Relaxed structures from a DFT study of Ni(CH2CHCH2) adsorbed on Ni/Si-terminated NiSi(010) (axes b < a < c)

They can include metastable forms and reference structures, such as a clean host or a free molecule. Learned potentials proposed many of the starting structures, and made any amorphous part.

A slab (C3H5Ni41Si40), relaxed in rev-vdW-DF2 with the first 32 atoms held:
89
Lattice="11.2008 0 0 -5.6004 10.3126 0 0 0 22.5" pbc="T T F"
Ni 1.742 0.04 6
Ni 7.342 0.04 6
Si -0.473 0.931 6
Si 5.128 0.931 6
Ni 1.058 2.618 6
Ni 6.659 2.618 6
Si 3.273 3.509 6
Si 8.873 3.509 6
Ni 1.742 5.196 6
Ni 7.343 5.196 6
Si -0.473 6.087 6
Si 5.128 6.087 6
Ni 1.058 7.774 6
Ni 6.659 7.774 6
Si -2.328 8.666 6
Si 3.273 8.666 6
Si 2.328 1.647 7.682
Si 7.928 1.647 7.682
Ni -1.058 2.538 7.682
Ni 4.542 2.538 7.682
Si 0.473 4.225 7.682
Si 6.073 4.225 7.682
Ni -1.742 5.117 7.682
Ni 3.858 5.117 7.682
Si -3.273 6.803 7.682
Si 2.328 6.803 7.682
Ni -1.058 7.695 7.682
Ni 4.542 7.695 7.682
Si 0.473 9.382 7.682
Si 6.073 9.382 7.682
Ni -1.742 10.273 7.682
Ni 3.858 10.273 7.682
Si -0.454 0.957 9.33
Si 3.258 3.501 9.341
Si 5.174 6.074 9.311
Si 3.229 8.68 9.309
Ni 1.761 0.047 9.367
Ni 7.321 0.061 9.374
Si 5.113 0.921 9.383
Ni 1.06 2.636 9.355
Ni 6.646 2.626 9.351
Si 8.869 3.536 9.353
Ni 1.726 5.2 9.382
Ni 7.363 5.209 9.352
Si -0.5 6.104 9.382
Ni 1.031 7.782 9.351
Ni 6.683 7.786 9.364
Si -2.307 8.671 9.382
Ni 4.549 7.683 10.888
Ni 3.845 10.303 10.945
Si 2.334 1.649 11.045
Si 7.926 1.671 11.039
Ni 4.52 2.532 11.047
Ni -1.087 2.564 11
Si 6.056 4.216 11.014
Ni 3.886 5.095 10.961
Si 2.407 6.827 10.966
Si 0.468 9.336 11.049
Si 6.001 9.419 10.984
Si 0.445 4.233 11.056
Ni -1.709 5.142 11.123
Si -3.302 6.766 11.077
Ni -1.102 7.676 11.119
Ni -1.729 10.274 11.117
Ni 7.394 0.034 12.549
Ni 1.797 5.269 12.482
Ni 6.479 7.81 12.525
Ni 1.586 0.133 12.561
Ni 1.029 2.652 12.566
Ni 6.677 2.681 12.589
Ni 7.274 5.205 12.588
Ni 1.271 7.815 12.576
Si -2.667 8.672 12.607
Si 5.237 1.02 12.739
Si 10.653 0.951 12.698
Si 3.174 3.495 12.68
Si 8.796 3.494 12.682
Si 5.12 6.005 12.677
Si 3.409 8.661 12.658
Si -0.323 6.138 12.773
Ni -0.64 9.173 13.271
C -0.888 6.463 14.593
H -1.987 6.495 14.669
C -0.263 7.798 14.897
H 0.826 7.786 15.046
H -0.505 5.675 15.262
C -0.963 8.942 15.292
H -2.029 8.881 15.522
H -0.422 9.771 15.752

A slab (C3H5Ni41Si40), relaxed in rev-vdW-DF2 with the first 32 atoms held:
89
Lattice="11.2008 0 0 -5.6004 10.3126 0 0 0 22.5" pbc="T T F"
Ni 1.742 0.04 6
Ni 7.342 0.04 6
Si -0.473 0.931 6
Si 5.128 0.931 6
Ni 1.058 2.618 6
Ni 6.659 2.618 6
Si 3.273 3.509 6
Si 8.873 3.509 6
Ni 1.742 5.196 6
Ni 7.343 5.196 6
Si -0.473 6.087 6
Si 5.128 6.087 6
Ni 1.058 7.774 6
Ni 6.659 7.774 6
Si -2.328 8.666 6
Si 3.273 8.666 6
Si 2.328 1.647 7.682
Si 7.928 1.647 7.682
Ni -1.058 2.538 7.682
Ni 4.542 2.538 7.682
Si 0.473 4.225 7.682
Si 6.073 4.225 7.682
Ni -1.742 5.117 7.682
Ni 3.858 5.117 7.682
Si -3.273 6.803 7.682
Si 2.328 6.803 7.682
Ni -1.058 7.695 7.682
Ni 4.542 7.695 7.682
Si 0.473 9.382 7.682
Si 6.073 9.382 7.682
Ni -1.742 10.273 7.682
Ni 3.858 10.273 7.682
Si -0.426 0.948 9.307
Si 8.863 3.537 9.334
Ni 1.757 5.201 9.349
Si 5.151 6.083 9.337
Si 3.231 8.651 9.315
Ni 1.769 0.041 9.351
Ni 7.318 0.049 9.368
Si 5.112 0.943 9.377
Ni 1.08 2.646 9.363
Ni 6.644 2.631 9.368
Si 3.291 3.496 9.385
Ni 7.346 5.212 9.362
Si -0.47 6.114 9.358
Ni 1.04 7.791 9.351
Ni 6.68 7.782 9.385
Si -2.303 8.674 9.381
Ni 3.85 10.27 10.883
Si 2.327 1.601 11.029
Si 7.999 1.691 10.986
Ni -1.035 2.568 10.951
Si 0.481 4.244 11.042
Si 6.065 4.222 11.046
Ni -1.713 5.14 11.013
Ni 3.885 5.116 11.032
Si 2.35 6.798 11.005
Ni 4.52 7.668 10.97
Si 5.988 9.401 10.967
Ni 4.528 2.532 11.124
Si -3.244 6.817 11.078
Ni -1.097 7.718 11.121
Si 0.487 9.348 11.074
Ni -1.703 10.253 11.099
Ni 7.505 0.077 12.514
Ni 6.607 7.858 12.508
Ni 1.497 0.089 12.574
Si 5.444 0.928 12.628
Ni 1.043 2.609 12.556
Ni 6.797 2.701 12.565
Ni 7.369 5.219 12.572
Ni 1.733 5.265 12.578
Ni 1.13 7.787 12.575
Si 10.568 0.949 12.665
Si 8.932 3.506 12.708
Si -0.385 6.073 12.672
Si 5.233 6.073 12.672
Si 3.276 8.598 12.669
Si 3.2 3.636 12.76
Si -2.483 8.765 12.791
Ni 3.388 1.463 13.233
H -0.693 8.578 14.577
C -1.705 9.006 14.556
C 3.925 0.159 14.912
H 1.783 0.426 15.072
C 2.762 0.92 15.097
H 4.859 0.541 15.336
H -2.321 8.446 15.28
H 2.801 1.849 15.669

A slab (C3H5Ni41Si40), relaxed in rev-vdW-DF2 with the first 32 atoms held:
89
Lattice="11.2008 0 0 -5.6004 10.3126 0 0 0 22.5" pbc="T T F"
Ni 1.742 0.04 6
Ni 7.342 0.04 6
Si -0.473 0.931 6
Si 5.128 0.931 6
Ni 1.058 2.618 6
Ni 6.659 2.618 6
Si 3.273 3.509 6
Si 8.873 3.509 6
Ni 1.742 5.196 6
Ni 7.343 5.196 6
Si -0.473 6.087 6
Si 5.128 6.087 6
Ni 1.058 7.774 6
Ni 6.659 7.774 6
Si -2.328 8.666 6
Si 3.273 8.666 6
Si 2.328 1.647 7.682
Si 7.928 1.647 7.682
Ni -1.058 2.538 7.682
Ni 4.542 2.538 7.682
Si 0.473 4.225 7.682
Si 6.073 4.225 7.682
Ni -1.742 5.117 7.682
Ni 3.858 5.117 7.682
Si -3.273 6.803 7.682
Si 2.328 6.803 7.682
Ni -1.058 7.695 7.682
Ni 4.542 7.695 7.682
Si 0.473 9.382 7.682
Si 6.073 9.382 7.682
Ni -1.742 10.273 7.682
Ni 3.858 10.273 7.682
Ni 1.767 0.041 9.348
Si -0.472 0.956 9.344
Si 3.225 3.507 9.32
Si 5.178 6.082 9.303
Ni 1.023 7.781 9.338
Si 3.222 8.697 9.303
Ni 7.333 0.064 9.372
Si 5.135 0.913 9.361
Ni 1.051 2.627 9.371
Ni 6.664 2.623 9.36
Si 8.887 3.523 9.377
Ni 1.708 5.213 9.394
Ni 7.374 5.209 9.355
Si -0.506 6.104 9.388
Ni 6.68 7.792 9.355
Si -2.307 8.651 9.383
Ni 4.52 7.707 10.848
Ni 3.863 5.122 10.923
Si 2.357 1.587 11.047
Ni 4.528 2.55 10.961
Si 6.034 4.249 10.982
Si 2.356 6.865 11.009
Si 0.485 9.291 11.035
Si 6.054 9.415 10.976
Ni -1.704 10.241 11.02
Ni 3.874 10.303 11.022
Si 7.923 1.647 11.076
Ni -1.081 2.541 11.068
Si 0.446 4.212 11.071
Ni -1.72 5.142 11.123
Si -3.293 6.817 11.066
Ni -1.123 7.641 11.145
Ni 1.825 5.235 12.481
Ni 6.433 7.812 12.479
Ni 7.339 0.033 12.57
Ni 1.105 2.627 12.562
Ni 6.624 2.712 12.558
Si 3.241 3.475 12.642
Ni 7.226 5.251 12.561
Si 5.05 6.045 12.646
Si 3.385 8.656 12.638
Ni -3.823 10.27 12.592
Si -0.332 0.873 12.675
Si 5.123 1.098 12.718
Si 8.733 3.533 12.657
Ni 1.262 7.813 12.745
Si -0.291 6.07 12.779
Si -2.642 8.288 13.073
Ni -0.598 9.273 13.094
H -2.983 6.215 14.53
C -0.84 6.66 14.539
C 0.067 7.899 14.54
C -2.294 7.081 14.565
H 1.088 7.692 14.915
H -0.32 8.719 15.188
H -0.588 5.936 15.334
H -2.533 7.644 15.489

A slab (C3H5Ni41Si40), relaxed in rev-vdW-DF2 with the first 32 atoms held:
89
Lattice="11.2008 0 0 -5.6004 10.3126 0 0 0 22.5" pbc="T T F"
Ni 1.742 0.04 6
Ni 7.342 0.04 6
Si -0.473 0.931 6
Si 5.128 0.931 6
Ni 1.058 2.618 6
Ni 6.659 2.618 6
Si 3.273 3.509 6
Si 8.873 3.509 6
Ni 1.742 5.196 6
Ni 7.343 5.196 6
Si -0.473 6.087 6
Si 5.128 6.087 6
Ni 1.058 7.774 6
Ni 6.659 7.774 6
Si -2.328 8.666 6
Si 3.273 8.666 6
Si 2.328 1.647 7.682
Si 7.928 1.647 7.682
Ni -1.058 2.538 7.682
Ni 4.542 2.538 7.682
Si 0.473 4.225 7.682
Si 6.073 4.225 7.682
Ni -1.742 5.117 7.682
Ni 3.858 5.117 7.682
Si -3.273 6.803 7.682
Si 2.328 6.803 7.682
Ni -1.058 7.695 7.682
Ni 4.542 7.695 7.682
Si 0.473 9.382 7.682
Si 6.073 9.382 7.682
Ni -1.742 10.273 7.682
Ni 3.858 10.273 7.682
Si 5.16 0.915 9.31
Ni 1.029 2.624 9.347
Ni 6.663 2.629 9.33
Si 3.215 3.507 9.298
Si 8.855 3.538 9.327
Si 5.163 6.138 9.314
Ni 1.742 0.042 9.364
Ni 7.35 0.052 9.357
Si -0.489 0.936 9.375
Ni 1.708 5.204 9.395
Ni 7.362 5.22 9.369
Si -0.491 6.061 9.406
Ni 1.042 7.775 9.363
Ni 6.684 7.799 9.382
Si -2.315 8.639 9.373
Si 3.283 8.71 9.367
Ni 4.535 2.522 10.869
Ni 3.855 5.138 10.874
Si 2.388 1.696 11
Ni -1.159 2.554 10.982
Si 5.992 4.245 10.954
Si 2.36 6.824 11.009
Ni 4.534 7.744 11.015
Si 0.436 9.365 11.017
Ni -1.738 10.268 10.961
Ni 9.529 0.033 11.15
Si 7.861 1.63 11.062
Si 0.544 4.073 11.119
Si -3.229 6.772 11.07
Ni -1.065 7.646 11.131
Si -5.116 9.421 11.075
Ni -1.683 5.08 11.179
Ni 1.831 5.199 12.521
Ni 7.185 5.248 12.53
Ni 1.116 7.823 12.541
Ni 6.626 7.785 12.541
Ni 1.812 0.146 12.572
Ni 7.288 0.055 12.566
Si -0.192 1.222 12.642
Ni 6.419 2.671 12.557
Si 8.525 3.467 12.631
Si 5.125 0.828 12.666
Si 5.056 6.054 12.679
Si -2.442 8.667 12.656
Si 3.21 8.676 12.668
Ni 1.636 2.692 12.824
Si 3.708 3.661 12.765
Si -0.337 6.119 12.848
Ni -0.547 3.61 13.197
C -1.03 5.995 14.657
H -2.022 6.473 14.692
C -1.114 4.533 14.992
C 0.012 3.73 15.189
H -2.088 4.146 15.308
H 1.005 4.183 15.255
H -0.351 6.542 15.334
H -0.094 2.748 15.654

A slab (C3H5Ni41Si40), relaxed in rev-vdW-DF2 with the first 32 atoms held:
89
Lattice="11.2008 0 0 -5.6004 10.3126 0 0 0 22.5" pbc="T T F"
Ni 1.742 0.04 6
Ni 7.342 0.04 6
Si -0.473 0.931 6
Si 5.128 0.931 6
Ni 1.058 2.618 6
Ni 6.659 2.618 6
Si 3.273 3.509 6
Si 8.873 3.509 6
Ni 1.742 5.196 6
Ni 7.343 5.196 6
Si -0.473 6.087 6
Si 5.128 6.087 6
Ni 1.058 7.774 6
Ni 6.659 7.774 6
Si -2.328 8.666 6
Si 3.273 8.666 6
Si 2.328 1.647 7.682
Si 7.928 1.647 7.682
Ni -1.058 2.538 7.682
Ni 4.542 2.538 7.682
Si 0.473 4.225 7.682
Si 6.073 4.225 7.682
Ni -1.742 5.117 7.682
Ni 3.858 5.117 7.682
Si -3.273 6.803 7.682
Si 2.328 6.803 7.682
Ni -1.058 7.695 7.682
Ni 4.542 7.695 7.682
Si 0.473 9.382 7.682
Si 6.073 9.382 7.682
Ni -1.742 10.273 7.682
Ni 3.858 10.273 7.682
Ni 1.764 5.201 9.335
Ni 7.352 5.188 9.335
Si -0.427 6.084 9.299
Si 5.162 6.114 9.318
Ni 1.068 7.801 9.326
Si -2.355 8.699 9.325
Ni 1.728 0.054 9.378
Ni 7.352 0.057 9.378
Si -0.473 0.936 9.37
Si 5.111 0.956 9.384
Ni 1.064 2.62 9.396
Ni 6.666 2.617 9.374
Si 3.275 3.476 9.38
Si 8.882 3.489 9.365
Ni 6.652 7.814 9.365
Si 3.29 8.689 9.367
Ni 3.869 5.152 10.934
Ni -1.064 7.675 10.901
Si 6.054 4.232 11.021
Si 0.446 4.286 11.008
Ni -1.723 5.133 10.959
Si -3.267 6.777 10.975
Si 2.326 6.825 11
Ni 4.532 7.683 11.047
Si 0.442 9.374 11.009
Si 2.35 1.576 11.06
Si 7.981 1.66 11.053
Ni 4.53 2.549 11.098
Ni -1.043 2.557 11.093
Si 6.084 9.397 11.127
Ni -1.722 10.222 11.059
Ni 3.908 10.273 11.09
Ni 7.375 0.043 12.513
Ni 1.144 2.755 12.488
Ni 6.675 7.722 12.549
Ni 1.01 7.805 12.548
Ni 6.716 2.695 12.576
Ni 7.34 5.239 12.555
Ni 1.65 5.33 12.565
Si 5.336 0.888 12.702
Si -0.326 0.985 12.678
Si 8.847 3.566 12.692
Si 5.154 5.997 12.718
Si -0.543 6.12 12.716
Si -2.339 8.427 12.662
Si 3.161 8.597 12.655
Si 3.325 3.861 12.802
Ni -3.773 10.234 12.789
Ni 3.359 1.696 13.214
C -0.307 0.657 14.579
C -4.57 10.282 14.691
C 2.266 0.676 14.834
H 10.065 0.019 14.914
H -4.594 9.234 15.009
H -0.345 1.614 15.124
H 2.19 1.73 15.148
H 3.084 0.123 15.303
